Relaxed structures from a DFT study of C on Si's site next to interstitial C in SiC (P63mc); 4H polytype

They can include metastable forms, forms that only their symmetry keeps from distorting, and reference structures, such as a clean host or a free molecule. Many lattices were held, and may come from another functional. Learned potentials proposed many of the starting structures, and made any amorphous part.

A supercell with the defect (50 C and 47 Si atoms, charge +2), relaxed in r2SCAN:
97
Lattice="9.2337 5.3311 0 -9.2337 5.3311 0 0 5.3311 10.0772" pbc="T T T"
Si -1.58 2.614 0.005
Si 1.538 2.66 0.005
Si 4.64 2.73 0.007
Si -3.074 5.336 0.005
Si -0.017 5.299 0.002
Si -6.136 5.361 0.003
Si 1.56 7.984 0.005
Si -4.643 2.741 0.064
Si 2.996 5.317 0.065
C 5.654 5.616 0.413
C 5.984 5.422 1.831
C -1.568 2.641 1.889
C 1.525 2.671 1.889
C -3.094 5.34 1.89
C -0.029 5.331 1.887
C 3.018 5.34 1.929
C -6.172 5.355 1.888
C -4.615 8.031 1.89
C -1.557 8.01 1.857
C 1.526 8.005 1.892
C 4.578 8.042 1.927
C -0.018 10.668 1.858
Si -0.008 1.774 2.513
Si -1.559 4.444 2.515
Si 1.496 4.44 2.541
Si -4.642 4.481 2.542
Si -6.167 7.122 2.523
Si -3.086 7.119 2.514
Si -0.012 7.116 2.519
Si -1.57 9.79 2.46
Si 1.53 9.782 2.525
Si 4.516 4.441 2.576
Si 3.047 7.126 2.552
Si 6.102 7.19 2.567
C -1.542 4.437 4.404
C 1.536 4.437 4.421
C -6.151 7.11 4.416
C -3.079 7.112 4.405
C -0.004 7.112 4.409
C 3.074 7.11 4.436
C 6.148 7.11 4.43
C -4.626 9.769 4.44
C -1.563 9.787 4.368
C 1.54 9.778 4.418
C 4.609 9.782 4.425
C 0.006 12.433 4.4
Si -3.082 5.336 5.013
Si 0.003 5.328 5.016
Si -7.691 7.992 5.036
Si -1.545 8.002 5.016
Si 1.535 8.003 5.043
Si 4.608 8.008 5.049
Si 7.71 7.992 5.018
Si -3.085 10.661 5.043
Si -0.005 10.662 5.022
Si 3.069 5.333 5.055
Si -4.616 7.982 5.055
Si 3.08 10.672 5.053
C 0.033 5.313 6.9
C -1.532 7.986 6.926
C 1.553 7.996 6.931
C 4.636 8.002 6.947
C -3.069 10.649 6.928
C 0.008 10.645 6.917
C -6.137 10.656 6.937
C 6.176 10.654 6.901
C -1.503 13.306 6.9
C 1.561 13.312 6.922
C -4.604 7.97 6.961
C 3.102 10.665 6.96
Si -1.502 6.187 7.458
Si 1.56 6.219 7.543
Si 6.21 8.876 7.462
Si -1.525 11.532 7.539
Si 0.033 14.199 7.53
Si -6.144 8.877 7.56
Si -3.075 8.874 7.562
Si 0.007 8.872 7.552
Si 3.086 8.891 7.566
Si 1.546 11.541 7.555
Si 4.657 11.527 7.596
Si -4.599 11.552 7.559
C -1.543 6.04 9.39
C 1.555 6.226 9.438
C 6.315 8.99 9.392
C -1.536 11.536 9.436
C 0.05 14.19 9.43
C -0.027 8.835 9.452
C -6.151 8.899 9.457
C -3.092 8.868 9.461
C 3.085 8.908 9.464
C 1.525 11.54 9.455
C -4.585 11.6 9.455
C 4.616 11.547 9.646
C 6.658 10.38 9.693
Si -9.151 10.605 10.06
Si -1.447 13.287 10.059

A supercell with the defect (50 C and 47 Si atoms, charge +2), relaxed in HSE06:
97
Lattice="9.2337 5.3311 0 -9.2337 5.3311 0 0 5.3311 10.0772" pbc="T T T"
Si -1.581 2.612 0.004
Si 1.538 2.661 0.005
Si 4.641 2.732 0.007
Si -3.074 5.336 0.005
Si -0.017 5.299 0.001
Si -6.136 5.362 0.002
Si 1.56 7.984 0.005
Si -4.643 2.742 0.065
Si 2.996 5.317 0.065
C 5.654 5.616 0.413
C 5.985 5.421 1.826
C -1.568 2.641 1.889
C 1.525 2.672 1.889
C -3.095 5.34 1.891
C -0.03 5.331 1.888
C 3.017 5.341 1.929
C -6.172 5.356 1.888
C -4.616 8.032 1.89
C -1.558 8.01 1.857
C 1.525 8.005 1.892
C 4.577 8.042 1.928
C -0.019 10.668 1.858
Si -0.008 1.774 2.513
Si -1.559 4.443 2.515
Si 1.496 4.44 2.54
Si -4.642 4.482 2.542
Si -6.167 7.122 2.523
Si -3.087 7.119 2.515
Si -0.013 7.116 2.519
Si -1.572 9.791 2.459
Si 1.529 9.783 2.524
Si 4.515 4.442 2.576
Si 3.046 7.126 2.552
Si 6.101 7.19 2.567
C -1.542 4.437 4.405
C 1.537 4.436 4.421
C -6.151 7.11 4.416
C -3.079 7.112 4.405
C -0.004 7.112 4.409
C 3.075 7.11 4.436
C 6.147 7.109 4.43
C -4.625 9.769 4.44
C -1.563 9.787 4.367
C 1.54 9.778 4.418
C 4.609 9.782 4.426
C 0.006 12.433 4.4
Si -3.081 5.336 5.012
Si 0.003 5.328 5.016
Si -7.69 7.991 5.035
Si -1.545 8.003 5.016
Si 1.535 8.003 5.042
Si 4.608 8.007 5.049
Si 7.71 7.991 5.018
Si -3.085 10.661 5.043
Si -0.005 10.661 5.021
Si 3.069 5.333 5.054
Si -4.616 7.982 5.055
Si 3.08 10.672 5.054
C 0.034 5.313 6.9
C -1.532 7.986 6.927
C 1.553 7.996 6.931
C 4.636 8.002 6.949
C -3.068 10.649 6.928
C 0.009 10.644 6.917
C -6.137 10.656 6.938
C 6.176 10.654 6.902
C -1.503 13.306 6.9
C 1.562 13.312 6.922
C -4.604 7.97 6.962
C 3.103 10.665 6.962
Si -1.501 6.186 7.458
Si 1.56 6.219 7.543
Si 6.212 8.876 7.463
Si -1.525 11.531 7.539
Si 0.034 14.199 7.529
Si -6.143 8.877 7.56
Si -3.075 8.874 7.562
Si 0.007 8.871 7.552
Si 3.086 8.891 7.567
Si 1.546 11.54 7.555
Si 4.658 11.526 7.599
Si -4.599 11.552 7.559
C -1.547 6.039 9.392
C 1.555 6.226 9.438
C 6.314 8.995 9.394
C -1.536 11.536 9.436
C 0.05 14.19 9.43
C -0.027 8.835 9.452
C -6.151 8.899 9.457
C -3.091 8.868 9.461
C 3.085 8.908 9.464
C 1.525 11.54 9.455
C -4.584 11.602 9.456
C 4.621 11.544 9.647
C 6.658 10.381 9.69
Si -9.151 10.604 10.059
Si -1.447 13.287 10.058

A supercell with the defect (50 C and 47 Si atoms, charge +2), relaxed in PBEsol:
97
Lattice="9.2337 5.3311 0 -9.2337 5.3311 0 0 5.3311 10.0772" pbc="T T T"
Si -1.58 2.605 0.002
Si 1.54 2.663 0.004
Si 4.647 2.736 0.004
Si -3.074 5.333 0.005
Si -0.018 5.296 0.002
Si -6.134 5.364 0.002
Si 1.559 7.985 0.005
Si -4.644 2.741 0.063
Si 2.996 5.319 0.064
C 5.651 5.616 0.416
C 5.984 5.421 1.829
C -1.568 2.639 1.889
C 1.526 2.673 1.888
C -3.095 5.338 1.891
C -0.031 5.331 1.888
C 3.018 5.342 1.93
C -6.173 5.356 1.887
C -4.614 8.032 1.889
C -1.559 8.011 1.857
C 1.524 8.006 1.892
C 4.577 8.041 1.928
C -0.02 10.668 1.857
Si -0.007 1.775 2.513
Si -1.56 4.441 2.514
Si 1.495 4.44 2.541
Si -4.644 4.482 2.543
Si -6.166 7.124 2.522
Si -3.087 7.119 2.515
Si -0.015 7.117 2.518
Si -1.578 9.795 2.456
Si 1.528 9.784 2.524
Si 4.516 4.441 2.579
Si 3.046 7.126 2.552
Si 6.102 7.189 2.57
C -1.542 4.437 4.405
C 1.537 4.437 4.421
C -6.15 7.11 4.415
C -3.079 7.112 4.405
C -0.004 7.113 4.408
C 3.075 7.11 4.437
C 6.148 7.11 4.434
C -4.625 9.768 4.444
C -1.563 9.788 4.365
C 1.541 9.779 4.418
C 4.609 9.781 4.426
C 0.007 12.433 4.399
Si -3.082 5.336 5.014
Si 0.003 5.329 5.015
Si -7.69 7.992 5.035
Si -1.545 8.004 5.016
Si 1.535 8.004 5.042
Si 7.711 7.991 5.018
Si -3.084 10.661 5.045
Si -0.006 10.661 5.02
Si 3.069 5.333 5.055
Si -4.616 7.981 5.058
Si 4.608 8.008 5.05
Si 3.08 10.673 5.056
C 0.036 5.313 6.899
C -1.532 7.987 6.926
C 1.553 7.996 6.93
C 4.635 8.001 6.949
C -3.068 10.648 6.929
C 0.009 10.644 6.916
C -6.136 10.655 6.938
C 6.176 10.654 6.903
C -1.501 13.304 6.9
C 1.562 13.311 6.922
C -4.604 7.968 6.963
C 3.104 10.666 6.962
Si -1.5 6.188 7.457
Si 1.561 6.22 7.542
Si 6.211 8.875 7.462
Si -1.525 11.53 7.539
Si 0.034 14.199 7.529
Si -6.143 8.877 7.559
Si -3.075 8.874 7.562
Si 0.008 8.872 7.552
Si 3.085 8.891 7.566
Si 1.545 11.54 7.554
Si 4.658 11.526 7.607
Si -4.599 11.551 7.56
C -1.546 6.039 9.39
C 1.558 6.228 9.436
C 6.315 8.994 9.393
C -1.536 11.533 9.435
C 0.048 14.191 9.428
C -0.028 8.833 9.452
C -6.153 8.901 9.456
C -3.091 8.866 9.46
C 3.086 8.909 9.463
C 1.521 11.54 9.453
C -4.583 11.603 9.456
C 4.619 11.545 9.646
C 6.661 10.38 9.693
Si -9.149 10.607 10.059
Si -1.448 13.285 10.058

A supercell with the defect (50 C and 47 Si atoms, charge +2), relaxed in RPBE:
97
Lattice="9.2337 5.3311 0 -9.2337 5.3311 0 0 5.3311 10.0772" pbc="T T T"
Si -1.579 2.607 0.002
Si 1.54 2.663 0.004
Si 4.647 2.734 0.004
Si -3.074 5.333 0.005
Si -0.018 5.297 0.001
Si -6.134 5.363 0.002
Si 1.56 7.984 0.005
Si -4.644 2.742 0.063
Si 2.995 5.318 0.064
C 5.651 5.616 0.415
C 5.985 5.42 1.835
C -1.567 2.64 1.888
C 1.526 2.673 1.888
C -3.095 5.339 1.891
C -0.031 5.332 1.888
C 3.017 5.342 1.93
C -6.173 5.356 1.888
C -4.614 8.031 1.889
C -1.559 8.011 1.857
C 1.524 8.006 1.892
C 4.576 8.042 1.928
C -0.02 10.668 1.858
Si -0.007 1.775 2.513
Si -1.56 4.442 2.514
Si 1.495 4.44 2.541
Si -4.643 4.482 2.543
Si -6.166 7.124 2.523
Si -3.087 7.119 2.515
Si -0.015 7.117 2.518
Si -1.577 9.794 2.458
Si 1.528 9.784 2.524
Si 4.515 4.441 2.58
Si 3.046 7.126 2.553
Si 6.102 7.19 2.571
C -1.542 4.437 4.405
C 1.537 4.437 4.421
C -6.15 7.11 4.415
C -3.079 7.112 4.405
C -0.004 7.113 4.408
C 3.075 7.11 4.437
C 6.148 7.11 4.434
C -4.625 9.768 4.444
C -1.563 9.788 4.366
C 1.541 9.779 4.417
C 4.609 9.782 4.426
C 0.007 12.433 4.399
Si -3.082 5.336 5.013
Si 0.003 5.329 5.015
Si -7.69 7.992 5.035
Si -1.545 8.004 5.016
Si 1.535 8.004 5.042
Si 4.608 8.008 5.05
Si 7.711 7.991 5.018
Si -3.084 10.661 5.045
Si -0.006 10.661 5.02
Si 3.069 5.333 5.055
Si -4.616 7.981 5.057
Si 3.08 10.673 5.055
C 0.036 5.313 6.899
C -1.532 7.988 6.925
C 1.553 7.996 6.93
C 4.635 8.001 6.949
C -3.068 10.648 6.929
C 0.009 10.644 6.916
C -6.136 10.656 6.938
C 6.175 10.655 6.903
C -1.501 13.304 6.9
C 1.562 13.311 6.922
C -4.604 7.968 6.963
C 3.103 10.666 6.962
Si -1.5 6.188 7.457
Si 1.561 6.22 7.542
Si 6.211 8.874 7.461
Si -1.525 11.53 7.539
Si 0.034 14.199 7.529
Si -6.144 8.877 7.559
Si -3.075 8.874 7.563
Si 0.008 8.872 7.552
Si 3.085 8.891 7.566
Si 1.545 11.54 7.554
Si 4.657 11.526 7.605
Si -4.599 11.55 7.56
C -1.541 6.043 9.389
C 1.558 6.228 9.436
C 6.314 8.988 9.391
C -1.536 11.532 9.435
C 0.049 14.19 9.428
C -0.027 8.833 9.452
C -6.153 8.901 9.456
C -3.091 8.866 9.46
C 3.087 8.909 9.462
C 1.522 11.54 9.453
C -4.583 11.602 9.456
C 4.615 11.548 9.643
C 6.661 10.379 9.692
Si -9.148 10.607 10.059
Si -1.447 13.284 10.058
